Relaxed structures: amorphous SiO2/HfO2 with an oxide layer of 75% Na and 25% La

Each slab has the added oxide between SiO2 below and HfO2 above. Learned potentials melted, quenched and relaxed it. DFT then relaxed only its middle, for up to 12 steps.

A slab (Hf24La2Na6O102Si24), relaxed in r2SCAN:
158
Lattice="10.5 0 0 0 10.5 0 0 0 29" pbc="T T F"
O 6.974 1.133 5.43
O 4.211 0.313 5.611
O 9.504 0.503 5.62
O 8.792 3.213 5.62
O 1.548 0.157 5.654
Si 8.408 1.641 6.019
O 10.424 8.464 6.148
Si 5.689 0.572 6.281
Si 2.854 0.858 6.327
O 9.564 5.928 6.268
Si 0.152 10.073 6.314
O 3.076 2.492 6.402
O 7.142 5.053 6.547
Si 8.686 4.574 6.565
O 6.045 9.573 6.775
Si 9.586 7.378 7.045
O 8.088 7.968 7.144
O 4.683 4.481 7.164
O 5.433 1.809 7.317
Si 4.251 2.934 7.463
Si 5.97 5.375 7.611
O 8.391 1.663 7.654
O 5.741 6.997 7.69
Si 6.633 8.383 7.688
O 2.651 0.529 7.937
O 0.215 10.229 7.949
O 0.504 2.255 7.992
O 9.149 4.119 8.059
Si 9.465 2.589 8.456
Si 1.196 0.878 8.571
O 10.138 7.206 8.579
O 3.826 2.789 9.003
O 6.43 4.784 9.046
O 6.766 9.087 9.13
O 9.375 2.237 10.033
O 1.072 0.801 10.171
Si 10.185 7.143 10.171
O 6.163 2.605 10.413
Si 4.517 2.651 10.441
O 8.914 6.17 10.497
Si 6.147 4.251 10.553
Na 2.171 4.55 10.587
O 1.102 6.625 10.738
Si 6.522 9.003 10.714
O 4.523 4.238 10.955
O 6.453 7.388 10.971
O 9.946 8.503 11.024
Si 0.124 1.826 11.071
O 5.227 9.853 11.101
O 3.794 1.558 11.323
O 0.916 3.097 11.497
Si 7.657 6.438 11.481
O 7.018 4.98 11.687
O 7.725 9.546 11.659
O 3.382 7.456 11.795
Si 4.576 0.397 12.164
Si 1.907 6.79 12.209
Si 8.954 8.692 12.292
O 9.948 1.108 12.401
O 8.34 7.216 12.754
Na 9.894 3.855 12.94
O 1.798 5.414 12.931
O 3.414 10.074 12.904
O 5.634 1.155 13.072
Si 3.282 8.474 13.104
O 1.653 8.075 13.284
O 7.707 3.042 13.469
O 9.626 9.341 13.6
Si 9.45 0.478 13.812
Na 2.844 3.604 13.848
Si 6.847 1.792 13.991
O 7.873 0.515 14.131
O 4.247 8.018 14.277
O 4.776 4.812 14.496
O 0.555 3.394 14.75
Na 0.685 5.521 15.07
O 10.227 0.897 15.172
La 7.126 4.563 15.289
O 6.224 2.192 15.41
Hf 4.263 6.364 15.458
Si 0.725 2.155 15.678
Na 7.809 8.186 15.699
Na 1.142 8.6 15.65
O 2.199 1.499 15.798
O 9.101 6.044 15.816
O 2.352 6.589 16.012
O 6.144 6.607 16.028
O 0.393 2.387 17.338
La 5.926 1.094 17.52
O 8.035 10.157 17.504
O 7.492 4.936 17.648
O 4.176 5.224 17.584
O 4.023 2.531 17.707
O 0.72 5.089 17.684
O 0.492 7.633 17.691
O 4.281 7.654 17.738
Hf 2.423 1.294 17.813
O 7.918 2.325 17.773
Hf 9.366 6.183 17.768
O 7.719 7.513 17.879
Hf 2.339 6.36 18.002
Hf 5.971 6.343 18.106
O 3.647 10.324 18.084
O 0.819 10.423 18.071
Hf 9.425 0.968 18.167
Hf 0.626 3.775 19.249
Hf 4.192 3.799 19.238
Hf 7.619 3.65 19.268
Hf 0.473 8.83 19.301
Hf 4.316 8.887 19.28
Hf 7.706 8.969 19.254
O 5.987 10.02 19.278
O 9.362 4.812 19.381
O 2.419 4.891 19.511
O 5.883 4.888 19.546
O 2.199 2.279 19.622
O 2.366 7.848 19.62
O 9.532 2.307 19.743
O 5.896 2.385 19.681
O 9.422 7.559 19.744
O 9.359 10.123 19.682
O 5.93 7.572 19.77
O 0.651 3.505 21.396
O 4.143 3.506 21.393
O 7.655 3.503 21.396
O 0.65 8.754 21.389
O 4.147 8.753 21.388
O 7.655 8.753 21.39
O 0.648 0.977 21.59
O 4.146 0.976 21.588
O 7.651 0.976 21.585
O 0.647 6.224 21.588
O 4.149 6.225 21.588
O 7.647 6.224 21.584
Hf 2.397 2.092 21.879
Hf 5.898 2.09 21.872
Hf 9.4 2.094 21.877
Hf 2.397 7.339 21.87
Hf 5.899 7.34 21.873
Hf 9.398 7.341 21.871
Hf 0.647 4.754 22.982
Hf 4.147 4.754 22.98
Hf 7.648 4.756 22.979
Hf 0.648 10.001 22.976
Hf 4.147 10.001 22.975
Hf 7.65 10.005 22.975
O 5.895 3.459 23.343
O 2.4 8.705 23.345
O 5.899 8.708 23.343
O 9.401 8.708 23.346
O 2.397 0.647 23.405
O 5.899 0.649 23.397
O 9.398 0.651 23.404
O 2.4 3.458 23.355
O 9.403 3.459 23.354
O 2.397 5.901 23.403
O 5.899 5.901 23.405
O 9.394 5.903 23.402

A slab (Hf24La2Na6O102Si24), relaxed in r2SCAN:
158
Lattice="10.5 0 0 0 10.5 0 0 0 29" pbc="T T F"
O 3.003 5.303 5.444
O 2.218 7.992 5.477
O 0.328 6.162 5.677
O 0.389 10.054 5.714
O 3.007 0.001 6.007
O 3.948 2.685 5.998
Si 1.937 6.441 5.982
O 8.006 0.011 6.135
O 5.602 4.932 6.224
O 9.13 8.247 6.203
Si 1.809 9.397 6.239
Si 4.059 4.326 6.29
O 8.254 5.712 6.442
Si 9.46 9.825 6.498
Si 9.542 6.713 6.555
Si 3.913 1.186 6.716
O 5.473 0.71 6.872
Si 6.841 5.403 7.221
Si 6.946 0.243 7.378
O 2.064 6.485 7.607
O 3.537 4.511 7.771
O 1.465 8.93 7.802
O 6.519 6.773 8.045
O 9.767 10.467 7.988
O 10.076 6.903 8.082
O 3.166 1.264 8.162
O 6.835 9.361 8.248
O 7.665 1.368 8.33
O 7.048 4.171 8.277
Si 1.074 7.456 8.443
Si 9.141 1.09 9.004
Na 9.217 4.662 8.997
Si 6.793 7.977 9.104
O 10.055 2.446 9.24
Si 3.132 4.327 9.322
O 1.569 3.921 9.447
Si 3.361 1.451 9.746
O 3.978 3.004 9.935
O 1.16 7.126 10.007
Na 6.357 3.19 10.071
O 8.034 7.683 10.101
O 3.379 5.668 10.226
O 5.613 8.35 10.156
O 4.338 0.297 10.32
Si 0.814 2.732 10.32
O 9.146 0.281 10.399
O 1.874 1.457 10.377
O 3.174 8.397 10.593
Si 2.543 6.946 10.857
Si 4.503 9.252 10.955
O 0.307 3.108 11.731
Si 7.825 8.004 11.695
Si 8.539 0.318 11.875
O 7.899 1.807 12.007
O 7.414 9.615 11.961
O 9.291 7.958 12.345
O 2.287 6.702 12.43
O 6.855 6.913 12.374
O 7.078 4.23 12.516
O 4.724 9.354 12.509
O 9.602 10.489 13.071
Si 7.768 2.925 13.214
Si 6.864 5.638 13.418
Na 0.888 1.906 13.492
Si 9.701 8.892 13.632
O 0.389 5.797 13.846
Si 1.443 7.059 13.788
O 0.773 8.538 13.758
O 9.214 3.412 13.875
O 5.587 5.542 14.323
O 8.279 5.777 14.256
La 5.649 10.457 14.274
O 6.959 2.156 14.359
Si 9.642 4.936 14.46
O 3.838 1.278 14.679
Na 3.462 5.077 14.675
O 8.778 8.635 14.879
O 2.441 7.144 15.048
O 1.765 2.492 15.683
Si 2.877 1.316 15.956
O 10.095 4.584 15.962
Na 5.648 6.866 16.065
O 7.102 10.292 16.145
O 4.638 9.423 16.233
La 8.466 1.997 16.313
Na 5.345 3.518 16.443
O 2.064 10.448 16.361
O 9.819 0.053 16.631
Hf 2.954 8.398 16.621
O 7.517 4.204 16.787
O 3.051 4.684 16.907
Hf 8.625 8.965 16.968
Hf 1.258 3.919 17.105
O 9.822 7.233 17.227
O 3.78 1.574 17.332
O 3.881 6.963 17.508
O 7.233 7.15 17.48
O 6.62 1.848 17.655
Hf 8.571 5.557 17.724
Hf 5.732 10.432 17.807
O 0.115 2.277 17.851
Hf 0.732 0.027 18.09
O 1.65 8.645 18.095
O 10.465 4.945 18.428
O 7.418 9.56 18.529
Hf 3.544 5.521 18.843
O 9.916 9.297 18.895
O 2.116 3.685 19.044
O 4.867 3.755 19.037
O 5.029 9.006 18.967
Hf 0.153 7.419 19.107
Hf 3.458 2.196 19.275
Hf 6.732 2.832 19.349
O 8.252 4.167 19.324
Hf 6.563 7.826 19.3
Hf 10.021 3.187 19.54
O 1.799 0.978 19.625
O 5.253 1.197 19.706
O 8.663 1.688 19.711
O 5.263 6.288 19.728
O 1.859 6.367 19.688
O 8.706 6.709 19.652
O 3.461 2.406 21.378
O 6.958 2.407 21.374
O 10.459 2.408 21.375
O 3.461 7.654 21.361
O 6.965 7.657 21.36
O 10.468 7.654 21.359
O 3.465 5.125 21.561
O 6.963 5.128 21.553
O 10.463 5.127 21.559
O 3.463 10.379 21.565
O 6.961 10.381 21.569
O 10.464 10.381 21.563
Hf 1.714 6.242 21.841
Hf 5.213 6.243 21.84
Hf 8.713 6.245 21.839
Hf 1.713 0.995 21.857
Hf 5.212 0.996 21.861
Hf 8.713 0.996 21.858
Hf 3.462 8.903 22.949
Hf 10.465 8.903 22.947
Hf 3.463 3.659 22.959
Hf 6.962 3.663 22.954
Hf 10.461 3.66 22.957
Hf 6.963 8.905 22.951
O 1.708 2.361 23.331
O 5.214 2.364 23.335
O 8.711 2.366 23.33
O 1.713 7.606 23.317
O 5.216 7.611 23.312
O 8.716 7.612 23.312
O 1.713 4.804 23.375
O 5.214 4.809 23.375
O 8.71 4.81 23.373
O 1.713 10.048 23.378
O 5.21 10.052 23.384
O 8.716 10.052 23.379

A slab (Hf24La2Na6O102Si24), relaxed in r2SCAN:
158
Lattice="10.5 0 0 0 10.5 0 0 0 28" pbc="T T F"
O 5.545 3.432 5.119
O 0.218 3.483 5.115
O 7.656 1.917 5.188
O 2.867 2.865 5.153
O 0.972 0.906 5.251
O 0.403 8.743 5.308
O 8.999 10.304 5.308
O 10.279 6.094 5.425
O 8.203 4.44 5.524
Si 1.363 2.436 5.642
Si 7.058 3.302 5.736
O 2.228 7.192 5.838
Si 0.024 10.211 5.829
Si 9.795 4.607 5.875
Si 4.264 2.882 5.999
Si 0.621 7.326 6.048
O 6.435 10.212 6.049
Si 7.805 0.562 6.053
O 4.045 9.175 6.298
O 4.459 1.349 6.528
Si 3.308 7.849 6.846
Si 5.028 10.358 6.831
O 4.31 6.599 7.136
O 1.403 2.57 7.263
O 6.815 3.069 7.307
O 4.238 3.925 7.256
O 10.083 4.404 7.487
O 0.079 10.281 7.467
O 8.265 0.832 7.598
O 0.199 7.421 7.633
O 2.075 5.135 7.668
Si 3.682 5.298 7.89
Si 1.043 3.939 8.063
O 2.537 8.238 8.235
O 5.268 10.115 8.41
Si 9.358 0.05 8.519
O 8.568 9.091 8.761
Si 1.139 7.625 8.912
Si 6.877 3.238 8.952
O 3.834 5.521 9.476
O 6.303 1.855 9.594
O 1.208 3.714 9.644
O 8.315 3.72 9.629
O 6.027 4.497 9.551
O 8.725 6.462 9.601
Si 5.435 0.468 9.823
O 9.84 0.816 9.797
O 1.414 6.337 9.819
Si 9.098 8.049 9.863
O 0.211 8.443 9.951
Na 4.229 8.44 10.138
Na 1.646 1.32 10.253
O 4.02 0.493 10.51
Si 8.621 5.102 10.525
Si 4.925 5.066 10.6
O 6.384 9.896 10.638
Si 1.111 5.009 10.67
O 10.099 4.925 11.184
O 8.445 8.31 11.303
Na 8.821 1.969 11.372
O 5.205 6.48 11.393
O 4.433 3.926 11.613
Si 7.285 9.287 11.819
O 2.107 5.001 11.897
O 7.734 5.156 11.863
O 2.231 2.373 12.172
Si 2.998 3.71 12.447
O 8.044 10.497 12.556
Na 3.598 0.765 12.744
O 6.348 8.412 12.801
Si 5.369 7.093 12.939
O 3.973 7.658 13.484
O 7.698 2.308 13.757
Hf 8.199 5.372 13.853
O 6.137 6.078 13.938
Si 7.911 0.727 14.004
O 3.22 4.12 13.991
O 4.818 1.951 14.335
O 9.793 4.181 14.262
O 9.044 7.077 14.453
O 9.296 0.802 14.842
O 6.763 10.478 14.842
O 3.154 10.267 14.929
O 0.969 8.299 15.102
Hf 3.078 8.278 15.233
La 5.165 4.027 15.328
Na 7.081 8.254 15.26
O 7.474 4.303 15.373
La 1.354 4.484 15.368
Na 0.866 0.182 15.55
Hf 8.885 2.759 15.479
Hf 4.961 0.514 15.562
Si 10.094 7.589 15.635
O 3.033 6.231 15.796
O 5.061 8.878 16.154
O 0.219 2.548 16.436
O 0.041 6.243 16.433
O 9.184 8.587 16.584
O 5.349 1.87 17.037
O 2.96 8.375 17.307
O 8.332 1.987 17.352
O 4.974 5.148 17.491
O 1.728 4.66 17.732
O 8.396 5.298 17.824
Hf 3.044 6.169 17.78
O 1.091 0.168 18.073
Hf 5.099 8.806 18.199
Hf 10.249 1.755 18.289
O 6.779 7.567 18.272
Hf 10.354 5.539 18.421
Hf 8.368 8.832 18.395
O 6.663 10.142 18.354
Hf 6.679 1.734 18.478
Hf 6.634 5.435 18.619
O 1.464 7.082 18.797
Hf 1.955 9.109 18.887
O 3.822 10.193 19.02
O 9.184 0.127 19.052
O 6.683 3.542 19.129
O 9.929 3.575 19.071
O 4.277 7.161 19.107
O 9.398 7.276 19.107
O 5.548 1.849 20.649
O 0.299 1.85 20.651
O 0.301 5.351 20.652
O 5.551 5.351 20.651
O 0.3 8.85 20.65
O 5.55 8.849 20.651
O 3.021 1.848 20.845
O 8.272 1.847 20.844
O 3.021 5.346 20.846
O 8.272 5.347 20.846
O 3.022 8.845 20.846
O 8.271 8.847 20.846
Hf 4.135 0.097 21.133
Hf 9.385 0.097 21.133
Hf 4.135 3.596 21.134
Hf 9.387 3.596 21.134
Hf 4.136 7.097 21.136
Hf 9.386 7.098 21.135
Hf 1.55 1.846 22.234
Hf 6.799 1.845 22.235
Hf 1.55 5.345 22.237
Hf 6.8 5.345 22.236
Hf 1.55 8.844 22.236
Hf 6.8 8.845 22.235
O 0.254 0.099 22.608
O 5.503 0.101 22.607
O 0.253 3.599 22.608
O 5.504 3.599 22.606
O 0.253 7.101 22.61
O 5.503 7.1 22.61
O 2.695 0.095 22.657
O 7.945 0.095 22.657
O 2.696 3.595 22.66
O 7.946 3.595 22.659
O 2.695 7.093 22.659
O 7.944 7.095 22.658

A slab (Hf24La2Na6O102Si24), relaxed in r2SCAN:
158
Lattice="10.5 0 0 0 10.5 0 0 0 28" pbc="T T F"
O 1.528 5.65 5.033
O 10.086 7.745 5.132
O 2.357 2.89 5.234
O 7.409 8.107 5.221
O 4.692 8.739 5.174
O 2.846 0.21 5.282
O 0.362 1.265 5.308
O 3.949 4.829 5.658
Si 0.961 7.053 5.714
O 2.122 8.178 5.653
O 8.904 10.155 5.702
Si 1.901 1.433 5.796
Si 2.369 4.428 5.788
O 8.444 2.309 5.934
O 6.804 4.389 5.947
Si 8.849 8.543 5.854
Si 3.306 9.261 5.88
Si 5.981 8.136 5.984
Si 9.491 1.085 6.154
Si 5.364 5.053 6.428
O 5.612 6.641 6.467
Si 8.04 3.655 6.757
O 9.398 4.539 7.009
O 1.598 4.3 7.243
O 0.579 6.617 7.232
O 6.166 9.104 7.292
O 1.927 1.31 7.429
O 8.875 8.168 7.428
O 3.611 9.394 7.48
O 9.86 1.13 7.741
Si 0.256 5.11 7.747
O 5.057 4.369 7.858
O 7.438 3.297 8.234
Si 4.966 9.235 8.371
Si 0.757 1.27 8.545
O 5.335 0.272 8.772
Si 6.057 3.749 8.995
Si 8.722 8.341 9.028
O 10.494 5.141 9.337
O 7.684 7.145 9.41
O 8.052 9.726 9.524
O 0.947 10.44 9.457
O 0.678 2.442 9.642
O 4.687 8.359 9.666
O 5.167 2.635 9.766
O 10.159 8.207 9.851
O 6.569 4.818 10.125
Si 5.192 1.049 10.159
Si 0.803 9.208 10.482
Si 7.349 6.16 10.636
O 2.285 8.597 10.689
O 9.081 1.208 10.815
Si 7.928 0.056 10.932
O 3.953 0.206 10.857
Si 3.828 9.058 10.901
O 6.538 0.884 11.025
Si 10.321 2.164 11.009
Si 10.251 5.144 10.956
O 8.82 5.885 11.306
O 9.898 3.623 11.496
O 6.424 6.71 11.808
O 0.965 5.596 11.861
O 0.286 9.6 11.99
O 0.842 1.591 12.166
O 4.526 8.473 12.188
O 8.051 9.656 12.222
O 4.17 2.804 12.553
Na 5.752 4.396 12.614
Na 9.357 7.803 12.704
La 1.998 3.74 13.049
Si 5.462 7.419 12.995
Si 0.564 0.254 13.148
O 4.591 6.156 13.526
O 5.078 0.384 13.736
Si 4.744 1.986 13.811
O 1.871 10.357 13.964
O 9.853 0.658 14.149
O 6.506 8.001 14.05
O 6.086 2.699 14.43
La 7.477 10.059 14.451
O 3.949 8.397 14.71
O 3.49 1.919 14.892
O 2.938 4.61 14.869
O 9.086 8.359 14.91
Hf 3.553 10.234 15.036
O 0.882 2.883 15.065
Hf 3.413 6.574 15.216
Na 7.524 6.546 15.449
O 1.472 7.054 15.55
Hf 10.34 1.542 16.088
O 7.552 4.386 16.299
Hf 10.419 7.984 16.261
Hf 2.633 3.262 16.352
O 5.616 0.602 16.522
O 8.274 1.209 16.546
Hf 6.387 2.686 16.455
O 0.293 10.042 16.543
O 4.561 6.3 16.774
O 3.237 9.816 16.975
O 4.569 3.191 17.077
O 9.214 6.607 17.212
O 1.593 1.644 17.298
O 1.803 4.666 17.49
O 9.668 2.955 17.807
Hf 8.523 4.727 17.987
O 1.103 8.151 18.176
Hf 1.556 10.22 18.209
Hf 5.004 10.216 18.18
O 5.675 8.383 18.305
O 7.154 2.979 18.451
Hf 5.132 6.545 18.617
Hf 8.447 1.449 18.664
Hf 1.433 6.222 18.662
O 6.847 5.618 19.049
Na 8.113 8.173 19.029
O 6.825 0.263 19.141
O 10.225 0.36 19.139
Na 0.994 3.046 19.11
Na 5.021 3.124 19.225
O 3.317 0.199 19.251
O 10.282 5.319 19.263
O 3.339 5.825 19.269
O 5.034 1.649 20.86
O 1.533 1.65 20.858
O 8.536 1.652 20.859
O 1.536 6.899 20.858
O 5.035 6.899 20.855
O 8.534 6.901 20.857
O 1.538 4.373 21.054
O 5.037 4.372 21.055
O 8.536 4.374 21.053
O 1.541 9.624 21.055
O 5.037 9.623 21.055
O 8.537 9.625 21.054
Hf 3.289 0.238 21.345
Hf 6.787 0.238 21.344
Hf 10.289 0.238 21.342
Hf 3.287 5.487 21.342
Hf 6.787 5.488 21.341
Hf 10.287 5.488 21.34
Hf 1.537 2.901 22.443
Hf 5.037 2.902 22.444
Hf 8.537 2.902 22.443
Hf 1.538 8.151 22.442
Hf 5.037 8.15 22.442
Hf 8.536 8.152 22.442
O 3.285 1.61 22.814
O 6.787 1.609 22.814
O 10.287 1.606 22.815
O 3.289 6.859 22.811
O 6.785 6.858 22.812
O 10.286 6.856 22.812
O 6.787 4.05 22.869
O 10.287 4.047 22.865
O 3.287 4.051 22.872
O 3.288 9.3 22.874
O 6.787 9.299 22.87
O 10.287 9.296 22.865

A slab (Hf24La2Na6O102Si24), relaxed in r2SCAN:
158
Lattice="10.5 0 0 0 10.5 0 0 0 28" pbc="T T F"
O 2.196 9.582 5.014
O 3.457 1.497 5.153
O 4.907 9.695 5.172
O 2.229 6.995 5.299
O 3.56 4.339 5.396
O 10.252 8.343 5.529
Si 3.481 10.419 5.584
Si 1.383 8.343 5.733
O 7.583 8.795 5.784
Si 3.714 2.834 6.083
Si 2.72 5.62 6.063
Si 6.082 9.27 6.249
O 10.402 2.577 6.294
O 9.355 0.16 6.369
O 1.267 4.969 6.383
Si 9.071 9.065 6.44
O 5.261 2.635 6.603
O 6.335 0.138 7.064
Si 9.438 1.567 7.15
Si 0.986 3.529 7.058
O 5.471 8.047 7.113
O 2.467 2.821 7.18
O 3.37 10.364 7.224
O 7.912 2.169 7.303
O 3.667 6.087 7.309
O 1.453 8.596 7.339
Si 6.341 1.71 7.419
O 9.073 8.654 8.029
Si 4.519 7.212 8.121
Si 2.511 9.425 8.242
O 0.241 3.894 8.431
O 10.253 1.353 8.544
O 9.43 6.233 8.769
O 3.45 8.221 8.832
O 5.729 1.876 8.916
O 5.483 6.585 9.243
O 1.706 10.25 9.352
Si 10.026 4.906 9.463
Si 9.357 7.886 9.47
Si 0.14 0.257 9.693
O 9.546 9.645 10.048
O 8.918 3.946 10.157
O 7.82 7.657 10.23
O 0.371 7.663 10.288
Si 5.655 1.832 10.532
Si 6.526 6.706 10.483
O 0.63 5.072 10.676
O 7.059 2.484 11.019
O 6.788 5.188 10.98
O 5.516 0.37 11.128
O 0.407 1.014 11.132
Na 1.728 3.03 11.073
Na 3.772 9.564 11.067
O 4.463 2.817 11.168
Si 7.771 3.919 11.274
O 2.983 7.33 11.257
Si 1.395 7.762 11.539
Na 7.847 10.41 11.539
O 5.596 7.311 11.753
O 1.569 9.308 12.052
Si 0.092 5.459 12.206
O 9.126 6.052 12.191
Si 4.112 6.747 12.285
O 4.19 5.148 12.36
Si 0.452 10.473 12.453
Si 4.339 3.543 12.654
O 1.03 6.712 12.729
O 8.134 3.836 12.847
O 9.588 9.764 12.843
O 0.418 4.129 13.045
Na 5.411 0.65 13.347
O 2.959 3.04 13.33
O 5.596 3.177 13.635
O 0.947 0.868 13.684
O 3.797 7.368 13.74
O 7.546 0.911 13.915
La 7.668 6.411 13.967
Hf 7.668 2.728 14.428
Hf 1.103 2.801 14.377
O 3.997 9.898 14.44
O 9.088 7.675 14.937
Si 4.411 8.385 14.88
La 9.178 9.889 15.122
O 5.87 7.759 15.214
O 9.588 2.311 15.269
Na 4.325 2.76 15.339
Na 0.439 6.363 15.53
O 8.06 4.796 15.702
O 2.289 1.862 15.818
O 1.043 4.162 15.861
Hf 2.878 10.458 16.275
O 7.164 2.098 16.428
O 3.767 8.448 16.401
O 0.96 9.855 16.564
O 6.992 9.891 16.648
O 4.759 0.95 16.666
Si 6.328 0.815 17.006
Hf 9.192 2.351 17.287
O 3.983 3.367 17.309
Hf 1.938 3.288 17.411
Hf 8.131 5.579 17.532
Hf 5.517 7.629 17.525
O 6.047 5.604 17.627
O 7.661 7.602 17.726
O 9.114 0.411 17.838
O 10.075 6.34 17.805
O 0.507 2.003 18.054
O 2.74 0.531 18.247
O 2.162 5.263 18.173
O 8.81 3.887 18.428
Hf 0.665 10.254 18.527
O 6.313 0.873 18.632
O 4.09 6.863 18.561
Hf 7.77 9.461 18.634
Hf 4.318 4.927 18.666
Hf 4.384 1.814 18.837
Hf 1.017 6.642 18.996
O 1.776 8.507 18.957
O 5.926 8.775 19.153
O 9.634 8.882 19.22
O 2.765 3.143 19.327
O 5.618 3.403 19.262
O 0.711 4.924 20.822
O 4.21 4.922 20.823
O 7.713 4.924 20.822
O 0.711 10.172 20.804
O 4.208 10.171 20.804
O 7.71 10.171 20.806
O 0.713 2.401 21.013
O 4.215 2.398 21.012
O 7.714 2.4 21.014
O 0.711 7.645 21.005
O 4.213 7.646 21.007
O 7.712 7.645 21.006
Hf 2.464 3.514 21.308
Hf 5.963 3.514 21.309
Hf 9.463 3.516 21.308
Hf 2.462 8.763 21.289
Hf 5.963 8.762 21.288
Hf 9.463 8.761 21.289
Hf 0.713 0.926 22.392
Hf 4.213 0.924 22.392
Hf 7.714 0.926 22.393
Hf 0.712 6.182 22.402
Hf 4.212 6.183 22.402
Hf 7.712 6.182 22.403
O 2.464 2.076 22.828
O 5.965 2.075 22.831
O 9.463 2.074 22.83
O 2.46 4.89 22.777
O 5.962 4.891 22.777
O 9.461 4.89 22.778
O 2.461 7.332 22.822
O 5.962 7.332 22.824
O 9.462 7.331 22.824
O 2.463 10.137 22.757
O 5.961 10.137 22.755
O 9.465 10.135 22.757

A slab (Hf24La2Na6O102Si24), relaxed in r2SCAN:
158
Lattice="10.5 0 0 0 10.5 0 0 0 28" pbc="T T F"
O 2.8 1.732 5.038
O 3.78 4.45 5.131
O 2.109 9.531 5.271
O 5.702 6.305 5.386
O 2.849 6.98 5.463
Si 3.501 2.99 5.82
Si 4.111 5.93 5.782
O 8.087 7.658 5.857
Si 2.239 0.499 5.969
Si 1.842 8.138 6.112
O 0.204 7.961 6.169
O 4.866 2.257 6.311
O 8.111 5.045 6.259
Si 7.133 6.383 6.259
O 0.777 1.049 6.396
O 9.102 10.183 6.374
Si 9.228 8.556 6.626
O 8.94 2.442 6.684
Si 9.775 1.052 6.983
O 2.535 3.349 7.085
O 3.264 0.193 7.25
Si 8.142 3.76 7.284
O 4.159 5.885 7.406
O 6.579 3.515 7.562
O 2.259 8.384 7.681
Si 5.511 2.351 7.785
O 6.653 6.576 7.801
O 4.837 8.443 7.815
Si 3.508 9.333 8.144
Si 5.133 6.892 8.249
O 8.918 8.432 8.217
O 6.283 1.079 8.431
O 9.939 0.973 8.603
Si 2.794 3.078 8.654
O 8.663 4.085 8.795
O 4.367 2.756 8.854
O 1.849 1.774 9.103
Si 0.317 1.716 9.729
O 2.402 4.147 9.844
Na 1.206 6.932 9.783
Si 9.117 8.825 9.777
O 3.525 9.291 9.762
O 8.274 10.214 9.796
Si 6.894 0.465 9.861
O 5.031 7.094 9.862
O 0.147 8.774 10.074
O 10.396 3.187 10.158
Si 9.288 4.364 10.251
O 5.869 9.822 10.403
Si 4.838 8.606 10.56
Na 1.784 10.089 10.595
O 10.018 5.685 10.692
O 8.184 7.871 10.789
O 7.16 1.651 10.917
O 0.126 0.867 11.105
O 8.018 4.099 11.242
Si 2.308 3.929 11.569
O 1.84 2.398 11.97
Si 7.838 2.674 12.004
O 4.593 8.257 12.097
O 3.621 4.524 12.187
O 0.942 7.239 12.188
O 1.031 4.638 12.303
Na 5.754 4.842 12.276
Si 8.373 7.701 12.379
Si 0.392 1.739 12.505
Si 0.038 5.916 12.489
O 9.34 2.416 12.614
O 1.726 9.63 12.6
O 8.923 6.247 12.841
O 9.47 8.853 12.842
Si 0.608 8.586 13.019
O 6.665 2.873 13.097
O 6.98 7.882 13.177
Si 5.477 8.424 13.502
O 5.494 10.042 13.719
O 0.634 1.119 13.961
Na 2.734 5.474 14.151
O 0.299 5.876 14.335
Hf 5.982 1.478 14.417
La 2.968 9.972 14.516
O 4.647 7.657 14.627
O 0.821 8.464 14.627
Na 8.929 4.483 14.711
Na 8.927 9.867 14.786
O 7.802 1.255 14.932
O 4.001 1.662 14.9
Hf 0.462 6.983 16.084
La 0.592 1.759 16.296
O 6.013 2.852 16.311
O 9.198 8.183 16.298
O 2.837 8.518 16.336
O 2.369 5.933 16.421
O 9.206 3.079 16.488
O 6.014 5.718 16.514
O 5.864 0.412 16.57
O 9.355 5.731 16.589
O 6.064 8.242 16.609
O 9.35 0.351 16.737
O 2.555 0.537 16.677
Hf 4.297 7.188 16.759
Hf 4.271 1.676 16.935
Hf 7.732 1.719 16.959
Hf 7.665 7.035 17.048
O 0.749 8.363 17.816
O 0.901 3.381 17.854
O 3.981 3.401 17.881
Hf 5.908 4.385 18.018
Hf 9.474 4.37 18.096
Hf 2.344 4.764 18.121
Hf 9.57 9.481 18.136
Hf 2.425 9.575 18.114
Hf 5.981 9.599 18.17
O 7.597 3.258 18.362
O 4.224 8.446 18.369
O 4.22 5.829 18.487
O 7.761 8.434 18.474
O 0.706 0.313 18.595
O 4.243 0.486 18.605
O 7.582 0.485 18.598
O 7.662 5.728 18.578
O 0.615 5.763 18.624
O 2.428 4.556 20.236
O 5.928 4.555 20.238
O 9.428 4.557 20.239
O 2.429 9.805 20.237
O 5.928 9.806 20.237
O 9.427 9.807 20.236
O 2.428 1.832 20.432
O 5.929 1.833 20.434
O 9.428 1.833 20.433
O 2.428 7.083 20.434
O 5.929 7.082 20.434
O 9.429 7.085 20.43
Hf 0.677 0.72 20.719
Hf 4.178 0.72 20.721
Hf 7.677 0.721 20.721
Hf 0.677 5.971 20.722
Hf 4.178 5.97 20.722
Hf 7.679 5.97 20.721
Hf 2.428 3.306 21.82
Hf 5.928 3.307 21.822
Hf 9.428 3.306 21.822
Hf 2.429 8.556 21.821
Hf 5.93 8.555 21.821
Hf 9.429 8.555 21.82
O 0.677 2.16 22.244
O 4.178 2.16 22.245
O 7.679 2.162 22.246
O 0.681 4.601 22.194
O 4.174 4.601 22.194
O 7.675 4.602 22.196
O 0.677 7.41 22.246
O 4.179 7.41 22.246
O 7.681 7.41 22.246
O 0.676 9.851 22.192
O 4.178 9.85 22.194
O 7.677 9.851 22.194
